Relaxed crystal structures

Sr2Mg2Sb3 (C2/m), relaxed in r2SCAN+rVV10:
{"group": "C2/m", "cell": {"a": 17.389, "b": 4.718, "c": 13.083, "beta": 125.79}, "sites": [["Sr", "4i", 0.1091, 0, 0.4581], ["Sr", "4i", 0.233, 0, 0.832], ["Mg", "4i", 0.0859, 0, 0.1568], ["Mg", "4i", 0.4582, 0, 0.1834], ["Sb", "4i", 0.1197, 0, 0.9678], ["Sb", "4i", 0.3435, 0, 0.6894], ["Sb", "4i", 0.4179, 0, 0.3719]]}

Sr2AuSb (Fm-3m), relaxed in r2SCAN+rVV10:
{"group": "Fm-3m", "cell": {"a": 7.834}, "sites": [["Sr", "8c", 0.25, 0.25, 0.25], ["Au", "4a", 0, 0, 0], ["Sb", "4b", 0.5, 0.5, 0.5]]}

Sr2AgSb (Fm-3m), relaxed in r2SCAN+rVV10:
{"group": "Fm-3m", "cell": {"a": 7.884}, "sites": [["Sr", "8c", 0.25, 0.25, 0.25], ["Ag", "4a", 0, 0, 0], ["Sb", "4b", 0.5, 0.5, 0.5]]}

SrSb2Te4 (R-3m), relaxed in r2SCAN+rVV10:
{"group": "R-3m", "cell": {"a": 4.396, "c": 42.915}, "sites": [["Sr", "3a", 0, 0, 0], ["Sb", "6c", 0, 0, 0.4276], ["Te", "6c", 0, 0, 0.1321], ["Te", "6c", 0, 0, 0.285]]}

Sr5Al2Sb6 (Pbam), relaxed in r2SCAN+rVV10:
{"group": "Pbam", "cell": {"a": 12.692, "b": 14.586, "c": 4.572}, "sites": [["Sr", "4g", 0.0906, 0.2498, 0], ["Sr", "4g", 0.3273, 0.014, 0], ["Sr", "2a", 0, 0, 0], ["Al", "4h", 0.3272, 0.2089, 0.5], ["Sb", "4h", 0.1595, 0.0958, 0.5], ["Sb", "4h", 0.0138, 0.4024, 0.5], ["Sb", "4g", 0.3387, 0.3141, 0]]}

Sr4PtSb2 (I-42d), relaxed in r2SCAN:
{"group": "I-42d", "cell": {"a": 9.754, "c": 9.855}, "sites": [["Sr", "16e", 0.0709, 0.3149, 0.9476], ["Pt", "4a", 0, 0, 0], ["Sb", "8d", 0.3705, 0.25, 0.125]]}

Sr4Sb2Te (I-42d), relaxed in r2SCAN+rVV10:
{"group": "I-42d", "cell": {"a": 9.95, "c": 9.933}, "sites": [["Sr", "16e", 0.0738, 0.3238, 0.9417], ["Te", "4a", 0, 0, 0], ["Sb", "8d", 0.3689, 0.25, 0.125]]}

Sr4Sb2Se (I-42d), relaxed in r2SCAN+rVV10:
{"group": "I-42d", "cell": {"a": 9.755, "c": 9.861}, "sites": [["Sr", "16e", 0.0713, 0.3163, 0.9449], ["Se", "4a", 0, 0, 0], ["Sb", "8d", 0.371, 0.25, 0.125]]}

SrZn2Sb2 (Pnma), relaxed in r2SCAN+rVV10:
{"group": "Pnma", "cell": {"a": 10.351, "b": 4.383, "c": 11.46}, "sites": [["Sr", "4c", 0.2556, 0.25, 0.3074], ["Zn", "4c", 0.0656, 0.25, 0.611], ["Zn", "4c", 0.0816, 0.25, 0.0426], ["Sb", "4c", 0.4681, 0.25, 0.6745], ["Sb", "4c", 0.3363, 0.25, 0.0213]]}

SrSn2Sb2 (R-3m), relaxed in r2SCAN+rVV10:
{"group": "R-3m", "cell": {"a": 4.479, "c": 27.731}, "sites": [["Sr", "3a", 0, 0, 0], ["Sn", "6c", 0, 0, 0.2047], ["Sb", "6c", 0, 0, 0.4097]]}

SrCd2Sb2 (Pnma), relaxed in r2SCAN+rVV10:
{"group": "Pnma", "cell": {"a": 10.966, "b": 4.61, "c": 11.865}, "sites": [["Sr", "4c", 0.2617, 0.25, 0.2986], ["Cd", "4c", 0.0768, 0.25, 0.6016], ["Cd", "4c", 0.0736, 0.25, 0.0427], ["Sb", "4c", 0.4601, 0.25, 0.6863], ["Sb", "4c", 0.3255, 0.25, 0.0041]]}

SrZn2Sb2 (I4/mmm), relaxed in r2SCAN+rVV10:
{"group": "I4/mmm", "cell": {"a": 4.244, "c": 14.352}, "sites": [["Sr", "2a", 0, 0, 0], ["Zn", "4d", 0, 0.5, 0.25], ["Sb", "4e", 0, 0, 0.3691]]}

SrZn2Sb2 (C2/m), relaxed in r2SCAN+rVV10:
{"group": "I2/m", "cell": {"a": 4.272, "b": 4.262, "c": 14.344, "beta": 95.87}, "sites": [["Sr", "2a", 0, 0, 0], ["Zn", "4i", 0.4703, 0, 0.2498], ["Sb", "4i", 0.0044, 0, 0.3683]]}

SrZn2Sb2 (P4/nmm), relaxed in r2SCAN+rVV10:
{"group": "P4/nmm", "origin": 2, "cell": {"a": 5.041, "c": 9.866}, "sites": [["Sr", "2c", 0.25, 0.25, 0.2485], ["Zn", "2a", 0.75, 0.25, 0], ["Zn", "2c", 0.25, 0.25, 0.6109], ["Sb", "2b", 0.75, 0.25, 0.5], ["Sb", "2c", 0.25, 0.25, 0.8787]]}
